Relaxed structures: amorphous Zn35Ge27In26Si12 oxide

A learned potential made each cell by melting and quenching, and DFT then relaxed it at 0 K.

A cell of the glass, with its volume free (Ge11In10O61Si5Zn14), relaxed in r2SCAN+rVV10:
101
Lattice="10.9219 0 0 0 10.9219 0 0 0 10.9219" pbc="T T T"
O 4.76 9.572 0.062
O 7.747 10.824 0.083
O 3.776 6.24 0.311
O 0.834 1.608 0.404
O 9.526 8.183 0.357
Ge 9.193 3.944 0.676
O 6.842 6.238 0.757
O 9.308 5.713 0.909
Ge 1.257 3.233 1.014
Zn 5.851 8.294 1.039
Ge 8.546 9.53 0.994
In 0.258 6.898 1.065
O 2.081 8.082 1.082
Zn 4.526 0.188 1.222
Zn 0.446 10.709 1.154
Si 6.223 3.104 1.405
O 7.905 3.111 1.643
O 5.903 1.546 1.665
O 10.6 3.641 1.655
Zn 7.919 1 1.796
Ge 3.137 6.899 1.913
O 9.607 10.649 1.884
O 1.822 5.657 2.217
O 7.412 8.86 2.158
O 5.52 4.107 2.446
Zn 6.323 5.935 2.518
O 4.805 7.313 2.482
O 1.927 3.012 2.703
O 1.518 10.624 2.83
O 0.015 7.996 2.924
O 4.729 10.421 3.055
O 7.32 0.447 3.638
Zn 2.436 1.272 3.621
O 2.696 7.98 3.606
Ge 1.289 9.048 3.563
Ge 1.757 4.495 3.763
O 4.209 2.002 3.864
Ge 5.566 0.834 4.046
Zn 7.901 9.424 4.094
O 0.129 5.118 4.209
O 3.299 5.122 4.327
O 6.613 5.605 4.305
In 4.527 8.705 4.306
O 8.594 7.451 4.392
In 5.151 3.867 4.529
In 10.512 7.115 4.869
O 6.387 8.269 4.956
Zn 8.326 1.559 5.129
Si 7.243 6.863 5.111
O 6.376 2.171 5.195
O 0.732 8.939 5.281
O 2.276 0.456 5.446
O 1.428 3.455 5.462
O 8.889 10.45 5.533
O 4.959 10.749 5.556
O 9.302 3.171 5.72
Ge 10.736 4.214 5.935
Zn 3.258 5.989 6.125
O 3.725 7.87 6.205
Si 3.665 0.458 6.341
O 4.856 4.838 6.328
O 10.443 5.929 6.545
O 7.457 6.373 6.603
O 3.954 1.952 6.82
In 1.034 10.416 6.817
Zn 6.148 1.741 7.143
Si 8.819 10.556 7.166
O 8.214 1.166 7.374
O 3.18 10.149 7.414
In 2.342 3.228 7.524
O 2.206 5.311 7.581
Si 3.849 8.593 7.663
O 6.851 3.492 7.848
O 10.852 3.769 7.758
O 10.296 10.449 7.838
Ge 5.509 4.592 7.906
O 7.844 9.541 7.948
In 8.893 3.043 8.011
O 5.361 8.825 8.113
In 7.101 7.545 8.177
O 1.695 1.396 8.396
Zn 10.48 5.77 8.52
O 5.582 0.934 8.761
O 4.119 3.857 8.797
O 5.652 6.061 8.832
O 2.929 7.911 8.804
O 8.647 6.324 9.163
In 6.356 10.173 9.511
In 2.541 5.767 9.584
Zn 4.779 2.305 9.791
O 9.157 3.311 10.032
O 0.599 6.324 10.026
Ge 1.96 0.964 10.065
O 7.141 8.253 10.288
O 1.477 10.232 10.421
Zn 2.955 8.932 10.479
O 2.085 3.87 10.593
Zn 5.398 5.421 10.654
O 5.896 3.558 10.828
Ge 8.291 6.875 10.789
O 3.497 1.291 10.862

A cell of the glass, with its volume free (Ge11In10O61Si5Zn14), relaxed in r2SCAN+rVV10:
101
Lattice="10.8211 0 0 0 10.8211 0 0 0 10.8211" pbc="T T T"
O 8.911 0.892 0.139
Si 7.444 1.702 0.073
O 2.924 9.352 0.099
O 5.049 2.828 0.222
O 2.962 6.575 0.294
O 1.968 2.628 0.393
In 1.888 4.808 0.614
In 9.05 4.512 0.947
In 5.438 4.712 0.95
Zn 1.183 1.059 1.072
O 5.145 10.356 1.43
O 6.913 1.454 1.597
Zn 10.649 7.32 1.754
O 7.218 4.196 2.003
O 3.558 4.493 2.011
In 5.715 8.491 2.041
Zn 2.373 9.321 1.976
O 5.677 6.422 2.175
O 9.242 6.153 2.261
O 3.602 1.369 2.43
O 1.092 5.82 2.356
Ge 5.362 1.027 2.481
O 10.089 3.461 2.604
O 0.599 8.816 2.576
Zn 3.635 6.245 2.712
O 0.8 1.112 2.899
O 3.721 8.16 2.904
Zn 7.491 6.285 3.064
O 5.517 2.728 3.39
Ge 0.179 4.761 3.447
Si 6.885 3.569 3.454
O 7.259 8.239 3.454
In 3.422 3.082 3.637
In 9.75 1.528 3.812
O 2.649 9.993 3.944
O 5.825 0.137 3.969
O 8.012 2.672 4.19
O 1.514 3.826 4.175
O 8.356 0.009 4.416
Ge 1.651 0.526 4.386
O 6.754 4.913 4.366
Zn 0.196 8.915 4.449
O 3.269 6.538 4.706
Ge 3.204 8.384 4.662
Ge 8.07 9.102 4.725
O 10.199 5.307 4.919
O 0.153 10.79 5.098
O 9.419 8.128 5.221
O 2.601 1.689 5.274
Zn 8.81 4.024 5.427
O 4.156 4.168 5.378
Ge 6.725 0.498 5.488
O 10.207 2.482 5.761
O 1.682 8.251 5.77
O 4.406 8.95 5.756
Si 3.434 5.503 5.974
O 7.006 9.538 6.092
In 1.441 3.249 6.214
Zn 6.063 4.667 6.185
Zn 9.466 6.545 6.352
O 5.355 1.112 6.474
O 7.975 5.257 6.627
O 7.76 1.542 6.666
O 2.111 5.121 6.797
Zn 4.018 10.668 6.87
O 4.625 6.144 6.966
Ge 9.433 1.817 7.245
In 5.629 8.127 7.207
Si 1.644 8.776 7.339
O 2.176 10.305 7.326
O 0.113 8.736 7.839
O 1.037 2.31 8.006
O 6.071 3.86 8.01
O 9.739 0.347 8.12
Zn 6.2 1.928 8.052
O 9.354 3.26 8.236
O 9.759 6.343 8.283
O 4.864 9.62 8.331
O 6.984 7.248 8.414
O 2.49 7.847 8.418
Zn 4.527 4.998 8.636
In 7.96 4.791 8.674
Zn 1.741 0.683 8.773
Ge 10.167 7.793 9.129
Zn 0.279 3.522 9.194
O 3.581 1.074 9.439
O 3.077 4.13 9.507
O 6.576 0.959 9.71
Ge 9.745 10.702 9.819
O 9.133 9.041 9.86
Si 6.698 7.017 10.002
O 5.47 5.914 10.065
Ge 2.306 7.872 10.192
In 4.991 10.304 10.19
O 0.612 0.112 10.303
Ge 3.503 2.597 10.304
O 7.993 6.075 10.442
O 7.846 3.242 10.492
O 0.52 7.617 10.487
O 10.795 4.627 10.619
O 6.297 8.366 10.81

A cell of the glass, with its volume free (Ge10In10O59Si5Zn14), relaxed in r2SCAN+rVV10:
98
Lattice="10.81 0 0 0 10.81 0 0 0 10.81" pbc="T T T"
Ge 3.228 5.361 0.1
In 1.562 8.33 0.074
Ge 6.137 9.986 0.438
Zn 0.355 4.078 0.548
O 3.351 7.037 0.529
O 4.559 4.278 0.583
Zn 8.812 8.721 0.602
In 2.96 0.657 0.701
In 10.116 0.532 0.827
O 9.912 2.701 1.071
O 1.936 4.841 1.283
O 9.662 5.282 1.26
Zn 5.737 5.784 1.395
Ge 8.52 3.808 1.51
O 2.698 9.421 1.485
O 0.283 7.49 1.801
O 8.378 7.573 2.049
Si 9.752 6.671 2.188
O 5.926 9.861 2.174
Zn 4.437 3.095 2.322
Zn 4.365 8.544 2.255
O 3.061 1.796 2.351
O 7.13 4.781 2.379
O 8.797 0.127 2.466
O 0.592 0.049 2.665
O 5.437 6.984 2.84
O 6.12 2.38 2.962
Si 2.163 4.974 2.97
In 1.547 8.616 3.2
O 8.78 3.25 3.271
O 3.703 4.613 3.287
O 1.054 3.885 3.473
In 6.921 0.471 3.633
O 1.981 6.448 3.607
In 1.48 1.788 3.672
O 9.545 6.212 3.743
In 7.321 6.714 3.823
Ge 9.945 10.649 3.869
Ge 7.124 3.541 3.954
O 3.478 8.649 4.045
Zn 10.15 4.427 4.164
Zn 3.952 6.529 4.243
O 10.685 9.048 4.354
O 10.562 1.262 4.799
O 8.462 10.436 4.894
O 7.021 4.961 5.031
O 2.829 1.773 5.215
O 7.301 2.299 5.255
O 5.84 0.024 5.429
Zn 4.272 9.751 5.357
O 6.768 7.941 5.459
Zn 9.233 2.042 5.939
O 4.713 6.297 5.939
Zn 10.165 8.084 5.85
O 9.878 3.935 5.964
Zn 7.37 9.654 6.247
O 2.479 10.048 6.365
O 9.382 6.586 6.524
Si 5.631 7.417 6.556
Ge 2.589 1.041 6.728
In 6.072 1.746 6.942
Zn 6.997 4.862 7.02
Si 9.905 5.158 7.041
O 4.922 8.781 7.095
O 2.385 7.211 7.431
O 0.183 8.968 7.413
O 0.646 5.24 7.529
O 4.116 1.016 7.574
O 8.338 1.655 7.599
Ge 1.899 8.898 7.609
O 1.261 1.51 7.761
O 6.502 6.757 7.807
O 8.401 9.491 7.899
O 6.054 3.536 8.013
O 8.765 4.724 8.143
Si 1.619 6.145 8.432
O 6.403 0.358 8.537
In 4.605 10.09 8.727
Ge 8.15 0.184 8.769
Zn 9.896 8.385 8.899
O 2.6 9.437 9.144
In 9.028 2.997 9.244
O 2.692 5.199 9.246
Ge 1.507 2.108 9.421
O 0.318 3.419 9.536
O 0.732 6.999 9.499
Ge 6.821 7.222 9.502
O 9.388 1.001 9.717
Zn 5.884 3.945 9.857
O 8.48 7.464 9.875
O 3.096 2.355 10.043
O 5.768 8.599 10.071
O 6.16 5.881 10.341
O 1.101 0.848 10.623
O 4.798 0.142 10.687
O 10.473 9.343 10.677
O 7.762 10.285 10.74
O 7.626 3.434 10.799

A cell of the glass, with its volume free (Ge11In12O62Si4Zn14), relaxed in r2SCAN+rVV10:
103
Lattice="10.9946 0 0 0 10.9946 0 0 0 10.9946" pbc="T T T"
Si 7.691 0.252 0
O 3.162 4.461 0.142
In 2.476 2.544 0.236
O 0.37 2.469 0.325
O 8.746 3.666 0.38
O 9.169 0.683 0.573
Ge 4.01 5.855 0.608
O 7.722 6.306 0.598
O 9.424 8.483 0.739
In 0.347 9.278 0.673
Ge 7.291 4.571 0.876
O 5.436 8.799 1.057
O 2.58 9.325 1.211
O 6.938 0.074 1.433
In 9.914 6.644 1.584
Zn 10.1 3.207 1.734
O 5.417 5.754 1.719
O 0.461 10.964 1.943
O 3.006 6.442 2.04
Zn 6.716 7.352 2.017
O 2.77 1.937 2.208
Ge 5.85 10.011 2.268
O 0.502 7.892 2.425
Ge 2.244 7.965 2.378
O 7.311 4.08 2.578
O 10.162 4.921 2.612
In 2.521 10.879 2.87
O 4.606 10.93 3.019
O 8.409 7.149 3.211
Zn 4.235 5.492 3.327
Ge 10.533 0.438 3.392
O 10.368 2.19 3.403
O 6.472 8.89 3.511
Ge 3.095 2.818 3.724
Zn 6.465 2.906 3.84
O 2.692 8.828 3.824
O 4.629 3.685 3.91
In 8.502 5.222 3.946
O 1.958 4.072 3.966
O 9.086 10.656 3.954
O 0.921 10.914 4.422
Zn 0.238 3.568 4.634
O 3.266 1.381 4.748
O 6.543 1.356 4.81
In 8.455 8.758 4.784
Zn 5.009 0.337 5.03
O 4.411 6.468 4.964
Zn 1.068 8.75 5.019
Zn 5.396 8.204 5.104
O 7.035 4.315 5.293
O 9.934 4.797 5.419
O 1.516 6.739 5.532
Zn 8.145 0.656 5.562
O 10.293 8.223 5.615
O 7.084 7.376 5.805
Zn 5.233 4.675 6.021
O 4.677 9.718 5.982
In 1.85 0.76 6.148
Ge 3.069 6.428 6.19
O 9.161 2.08 6.357
O 0.96 2.674 6.404
O 7.809 10.003 6.438
In 10.658 6.432 6.588
O 2.004 9.596 6.584
In 8.423 3.957 6.829
O 3.358 4.821 6.863
O 0.151 0.403 7.329
Si 7.259 6.732 7.277
O 3.765 7.597 7.333
O 8.701 6.01 7.44
O 3.53 0.551 7.482
Ge 10.518 2.074 7.509
O 6.024 5.685 7.549
Ge 3.669 9.524 7.5
Zn 1.691 4.079 7.822
O 10.492 3.843 8.048
Zn 6.888 9.818 8.062
O 1.001 6.035 8.291
In 0.668 9.669 8.299
O 7.113 7.769 8.532
O 5.215 2.567 8.605
O 7.666 3.601 8.723
Zn 4.844 6.659 8.672
O 5.077 9.643 8.703
O 10.412 8.051 8.762
Ge 3.78 1.565 8.883
O 2.369 2.648 9.038
O 2.603 9.372 9.015
O 9.716 1.692 9.104
Si 6.509 2.868 9.569
Si 0.298 6.821 9.55
Zn 9.494 4.118 9.675
In 8.484 7.922 10.037
O 7.754 9.994 9.953
O 6.948 1.449 10.199
O 0.449 10.707 10.159
O 10.083 5.982 10.287
O 4.219 7.057 10.365
O 3.708 0.841 10.498
Ge 10.504 1.141 10.538
In 4.009 9.356 10.543
O 1.168 7.527 10.691
O 6.059 3.907 10.78

A cell of the glass, with its volume free (Ge11In10O61Si5Zn14), relaxed in r2SCAN+rVV10:
101
Lattice="10.7263 0 0 0 10.7263 0 0 0 10.7263" pbc="T T T"
O 6.194 4.385 0.189
O 2.773 0.275 0.307
O 10.181 5.608 0.276
O 6.099 7.214 0.633
Zn 0.891 0.868 0.735
O 1.376 2.737 0.676
O 5.502 1.886 1.043
O 5.024 9.355 1.422
O 9.061 3.447 1.539
O 8.347 0.256 1.562
Ge 0.409 8.59 1.648
Zn 4.99 3.742 1.727
In 4.194 0.513 1.882
In 7.485 2.176 1.916
O 9.526 7.998 2.029
O 0.569 10.284 2.113
Ge 1.789 3.303 2.297
O 1.304 4.953 2.296
In 9.96 5.163 2.406
O 1.758 7.754 2.444
Zn 5.576 7.851 2.611
O 3.475 3.063 2.724
O 6.581 3.754 2.93
O 8.135 6.018 3.153
Zn 7.934 10.285 3.272
O 0.919 2.192 3.411
O 5.481 5.981 3.415
O 6.547 0.972 3.457
O 7.208 8.529 3.558
O 3.167 0.388 3.678
Si 6.848 5.134 3.71
Ge 8.892 7.793 3.815
O 10.453 6.746 4.061
Ge 1.442 7.218 4.094
In 0.878 10.671 4.137
O 9.849 4.128 4.279
O 4.663 8.28 4.37
O 9.471 9.545 4.355
Zn 3.131 2.25 4.758
O 2.47 5.977 4.763
Zn 4.302 6.416 4.902
Si 6.106 1.388 4.977
Ge 0.044 2.829 4.99
O 1.617 8.741 5.01
O 5.014 2.56 5.224
O 10.281 1.156 5.279
O 7.075 4.84 5.308
In 3.645 9.782 5.322
O 8.328 7.344 5.538
O 5.624 10.706 5.625
O 7.524 1.769 5.697
O 1.626 3.287 5.68
In 6.406 8.277 5.682
In 9.147 5.441 5.889
O 2.193 0.452 5.998
Zn 9.23 10.393 6.21
Zn 5.636 4.147 6.487
O 9.415 3.448 6.628
In 1.949 5.11 6.729
O 0.207 6.103 6.652
O 5.267 6.553 6.651
Si 8.127 2.535 6.992
Zn 0.613 7.916 7.115
O 4.717 8.995 7.087
O 7.606 9.533 7.176
O 0.161 9.823 7.197
O 3.855 4.239 7.308
Si 1.418 0.121 7.398
O 2.576 7.18 7.502
Zn 5.791 10.511 7.723
O 8.824 1.263 7.823
O 6.936 3.272 7.817
Ge 4.258 7.479 7.939
O 0.978 1.569 8.049
O 9.504 7.507 8.204
O 4.877 1.258 8.366
O 2.466 10.254 8.446
Ge 8.088 8.451 8.528
Ge 10.177 1.795 8.863
Si 3.611 4.499 8.908
O 2.059 4.925 9.004
O 6.459 7.811 8.966
O 4.627 5.833 9.201
O 10.171 3.46 9.274
O 7.789 5.679 9.293
Zn 3.268 1.203 9.379
O 4.119 8.37 9.638
In 5.896 2.431 9.681
O 3.902 3.248 9.867
Zn 10.14 7.18 9.975
O 8.73 9.188 10.012
O 6.471 10.312 10.004
Ge 6.257 5.986 10.056
Zn 2.428 9.233 10.09
O 10.104 0.643 10.193
O 7.831 1.896 10.27
In 8.597 4.177 10.407
Zn 0.879 4.362 10.392
Ge 8.258 0.115 10.547
Ge 5.625 8.801 10.541
O 0.789 8.41 10.67

A cell of the glass, with its volume free (Ge11In10O61Si5Zn14), relaxed in r2SCAN+rVV10:
101
Lattice="10.936 0 0 0 10.936 0 0 0 10.936" pbc="T T T"
O 6.617 8.494 0.072
O 3.174 8.175 0.21
In 5.038 4.173 0.275
Ge 8.849 4.251 0.607
O 4.718 2.183 0.707
O 7.203 3.684 0.789
Zn 2.507 6.524 0.936
O 7.452 0.162 1.025
O 8.89 6.015 1.049
Si 10.361 6.802 0.973
O 1.39 1.12 1.091
In 4.751 9.076 1.145
O 0.629 5.768 1.311
Zn 6.741 1.837 1.617
Zn 3.251 1.47 1.728
Zn 8.925 9.804 1.655
O 10.402 8.108 1.936
O 9.622 3.479 2.024
Zn 6.583 5.947 1.952
O 4.857 4.879 2.299
O 5.498 7.518 2.361
O 4.247 10.778 2.354
Zn 0.731 0.67 2.883
O 2.374 6.823 2.997
O 9.984 10.756 2.968
Zn 0.991 5.342 3.164
Zn 1.005 8.221 3.152
O 1.822 9.963 3.34
O 8.133 8.985 3.372
O 6.559 2.153 3.483
O 3.014 2.468 3.493
O 7.53 5.048 3.534
Ge 9.064 4.148 3.559
In 4.942 3.339 3.71
Zn 6.405 8.512 3.761
Ge 3.478 10.163 3.83
In 4.183 6.519 4.028
O 10.187 5.38 4.144
Ge 9.507 9.627 4.234
O 4.497 8.852 4.303
O 0.702 1.819 4.472
O 1.54 4.363 4.715
Si 1.998 2.791 4.775
O 10.795 8.554 4.816
O 8.954 2.978 4.851
O 6.091 7.093 5.081
O 4.622 4.765 5.154
O 3.344 0.171 5.293
Zn 7.111 2.437 5.469
In 7.125 5.444 5.598
O 9.179 10.553 5.658
O 5.199 1.991 5.855
In 10.105 1.531 5.982
O 3.499 7.292 6.08
In 10.895 5.032 6.158
Si 4.563 0.591 6.298
O 2.559 2.673 6.286
O 5.7 10.358 6.316
O 9.02 6.109 6.604
In 5.279 8.317 6.575
O 0.96 6.763 6.715
In 0.56 9.196 6.684
O 6.69 3.946 6.814
Zn 7.61 10.426 6.834
O 8.057 1.465 6.941
Zn 4.684 3.686 6.885
O 7.485 8.486 6.867
O 0.544 0.26 7.025
O 10.401 3.248 7.224
Si 2.448 7.071 7.283
Zn 2.026 1.329 7.549
Ge 8.617 7.441 7.643
O 3.873 0.626 7.77
O 2.207 8.587 7.947
O 9.96 8.603 8.119
O 3.111 6.041 8.33
Ge 7.82 1.671 8.679
O 1.026 4.414 8.736
O 5.123 8.031 8.666
O 3.923 3.415 8.786
O 7.522 10.803 8.876
Ge 10.67 3.135 9.024
O 7.867 6.848 9.1
Ge 2.668 4.594 9.22
O 6.398 2.36 9.335
O 1.063 1.883 9.438
O 9.394 1.866 9.388
Zn 3.293 9.165 9.486
In 4.577 1.359 9.632
Ge 6.28 7.273 9.753
Ge 10.27 8.94 9.867
O 2.836 0.126 10.085
O 9.848 4.287 10.134
O 0.434 10.241 10.14
O 10.733 7.351 10.389
O 5.279 10.46 10.418
Si 1.347 0.611 10.471
Ge 7.073 10.195 10.488
O 8.851 9.44 10.691
O 5.911 5.965 10.802
O 3.034 4.877 10.913
